Relaxed point defects in TiAl2Si2Mo (C2)

Each is one defect in a periodic cell, named by the atoms that it adds and removes. Nearby atoms may have rearranged, and its site needn't be the most stable one. Unless it was free, the lattice is the bulk crystal's, which may come from another functional.

One Ti vacancy (Al16Mo8Si16Ti7), relaxed in r2SCAN:
47
Lattice="-2.4984 8.2673 -4.3618 -2.4984 -8.2673 -4.3618 -9.694 0 0" pbc="T T T"
Al -6.081 0.72 -6.677
Al -3.754 -3.297 -6.556
Mo -11.058 -1.967 -6.587
Mo -8.549 2.119 -6.564
Al -8.618 -3.333 -6.542
Mo -6.177 -2.031 -6.492
Si -8.562 -0.572 -6.549
Si -3.79 -0.575 -6.492
Al -10.987 0.794 -6.509
Mo -13.42 2.154 -6.523
Si -6.144 3.523 -6.546
Si -11.013 3.558 -6.547
Si -5.041 -6.791 -4.433
Al -2.498 -5.548 -4.362
Al -7.345 -5.435 -4.362
Ti -4.903 -4.121 -4.376
Si -7.345 -2.751 -4.362
Si -2.498 -2.776 -4.362
Al -9.787 -1.304 -4.396
Ti -7.345 0.011 -4.362
Ti -2.498 0.012 -4.362
Si -4.954 1.375 -4.383
Al -7.345 2.835 -4.362
Al -2.498 2.816 -4.362
Ti -9.769 4.13 -4.365
Ti -4.921 4.13 -4.358
Si -7.345 5.52 -4.362
Si -2.498 5.511 -4.362
Al -9.837 6.953 -4.391
Ti -7.345 8.246 -4.362
Si -9.65 -6.791 -4.291
Ti -9.787 -4.121 -4.347
Al -4.904 -1.304 -4.328
Si -9.736 1.375 -4.341
Al -4.854 6.953 -4.333
Al -6.073 -3.333 -2.182
Al -1.242 -3.297 -2.167
Mo -8.513 -2.031 -2.231
Si -10.901 -0.575 -2.231
Si -6.128 -0.572 -2.175
Al -3.704 0.794 -2.215
Mo -6.142 2.119 -2.16
Mo -1.271 2.154 -2.2
Si -8.547 3.523 -2.177
Si -3.678 3.558 -2.177
Mo -3.633 -1.967 -2.137
Al -8.61 0.72 -2.046

One Mo vacancy (Al16Mo7Si16Ti8), relaxed in r2SCAN:
47
Lattice="-2.4984 8.2673 -4.3618 -2.4984 -8.2673 -4.3618 -9.694 0 0" pbc="T T T"
Al -13.439 -3.285 -6.556
Si -8.567 -0.582 -6.567
Mo -8.594 2.111 -6.573
Al -8.597 -3.285 -6.529
Mo -11.018 -1.976 -6.543
Mo -6.171 -1.964 -6.543
Si -3.775 -0.582 -6.518
Al -11.018 0.807 -6.543
Al -6.171 0.802 -6.543
Mo -3.748 2.111 -6.512
Si -6.171 3.469 -6.543
Si -11.018 3.574 -6.543
Al -4.994 6.858 -4.491
Si -4.902 -6.974 -4.374
Si -9.753 -6.852 -4.356
Al -7.369 -5.432 -4.363
Ti -4.903 -4.226 -4.403
Si -7.313 -2.735 -4.359
Si -2.532 -2.707 -4.389
Al -9.768 -1.303 -4.381
Ti -12.18 0.04 -4.377
Ti -7.321 -0.025 -4.352
Si -9.785 1.415 -4.368
Al -12.169 2.836 -4.36
Al -7.382 2.827 -4.379
Ti -9.75 4.192 -4.392
Si -2.531 5.532 -4.365
Ti -2.522 8.242 -4.371
Ti -7.357 -8.228 -4.346
Al -12.156 -5.441 -4.344
Ti -9.788 -4.075 -4.331
Si -4.941 1.293 -4.35
Ti -4.941 4.041 -4.321
Si -7.312 5.56 -4.335
Al -9.77 6.965 -4.342
Al -4.85 -1.409 -4.233
Al -6.039 -3.314 -2.201
Al -1.307 -3.314 -2.16
Mo -8.52 -1.987 -2.181
Si -10.854 -0.486 -2.216
Al -8.52 0.867 -2.181
Al -3.673 0.887 -2.181
Mo -6.108 2.199 -2.202
Mo -1.237 2.199 -2.16
Si -8.52 3.603 -2.181
Si -3.673 3.61 -2.181
Si -6.186 -0.486 -2.145

One Al vacancy (Al15Mo8Si16Ti8), relaxed in r2SCAN:
47
Lattice="-2.4984 8.2673 -4.3618 -2.4984 -8.2673 -4.3618 -9.694 0 0" pbc="T T T"
Al -13.439 -3.265 -6.553
Mo -11.023 -1.947 -6.562
Si -13.412 -0.513 -6.564
Si -6.175 3.579 -6.554
Al -8.608 -3.335 -6.511
Mo -6.186 -1.977 -6.516
Si -8.618 -0.567 -6.549
Al -6.209 0.813 -6.522
Al -11.06 0.886 -6.529
Mo -8.62 2.157 -6.541
Mo -3.82 2.173 -6.509
Si -11.021 3.557 -6.522
Al -7.336 -5.483 -4.393
Ti -4.879 -4.165 -4.371
Si -12.176 -2.78 -4.373
Al -9.767 -1.393 -4.355
Al -4.908 -1.335 -4.355
Ti -7.347 -0.049 -4.375
Si -4.905 1.382 -4.364
Al -7.352 2.791 -4.38
Ti -9.756 4.117 -4.355
Ti -4.917 4.114 -4.358
Si -7.327 5.517 -4.36
Si -2.503 5.554 -4.35
Al -9.771 6.922 -4.364
Al -4.897 6.948 -4.352
Ti -12.18 -8.146 -4.342
Si -4.962 -6.91 -4.336
Si -2.495 -5.408 -4.313
Ti -9.8 -4.336 -4.339
Si -7.344 -2.785 -4.339
Ti -12.177 -0.034 -4.348
Si -9.783 1.341 -4.349
Al -2.477 2.801 -4.324
Mo -6.051 2.15 -2.255
Al -10.917 -3.287 -2.174
Al -6.079 -3.304 -2.182
Mo -8.499 -1.958 -2.163
Mo -3.643 -1.973 -2.18
Si -10.901 -0.551 -2.162
Si -6.114 -0.532 -2.159
Al -8.453 0.849 -2.22
Al -3.642 0.831 -2.182
Si -8.498 3.527 -2.172
Si -3.658 3.594 -2.177
Mo -10.88 2.166 -2.088
Ti -4.834 0.002 -0.017

One Si vacancy (Al16Mo8Si15Ti8), relaxed in r2SCAN:
47
Lattice="-2.4984 8.2673 -4.3618 -2.4984 -8.2673 -4.3618 -9.694 0 0" pbc="T T T"
Ti -5.003 0.033 -8.697
Si -8.583 -0.557 -6.555
Al -8.585 -3.304 -6.547
Al -3.757 -3.304 -6.539
Mo -11.018 -2 -6.543
Mo -6.171 -1.939 -6.543
Si -3.759 -0.557 -6.53
Al -11.018 0.798 -6.543
Al -6.171 1.025 -6.543
Mo -13.357 2.13 -6.548
Mo -8.679 2.13 -6.537
Si -11.018 3.557 -6.543
Si -9.738 -6.872 -4.386
Al -12.113 -5.468 -4.367
Al -7.347 -5.439 -4.382
Ti -9.763 -4.128 -4.361
Si -7.339 -2.724 -4.357
Al -9.774 -1.315 -4.364
Al -4.933 -1.303 -4.359
Ti -7.339 0.033 -4.388
Si -4.908 1.42 -4.385
Al -7.425 2.8 -4.356
Ti -9.775 4.139 -4.363
Ti -4.931 4.108 -4.381
Si -7.304 5.527 -4.378
Si -2.505 5.543 -4.366
Al -9.763 6.952 -4.359
Al -4.911 6.965 -4.364
Si -4.935 -6.847 -4.338
Ti -4.913 -4.16 -4.343
Si -2.54 -2.74 -4.346
Ti -2.503 0.001 -4.347
Si -9.8 1.395 -4.338
Al -2.497 2.828 -4.342
Al -6.059 -3.331 -2.172
Al -1.287 -3.331 -2.189
Mo -8.52 -1.984 -2.181
Mo -3.673 -1.879 -2.181
Si -10.93 -0.543 -2.176
Si -6.11 -0.543 -2.186
Al -8.52 0.831 -2.181
Al -3.673 0.859 -2.181
Mo -6.093 2.177 -2.206
Mo -1.253 2.177 -2.156
Si -8.52 3.587 -2.181
Si -3.673 3.61 -2.181
Ti -4.842 0.001 -0.015
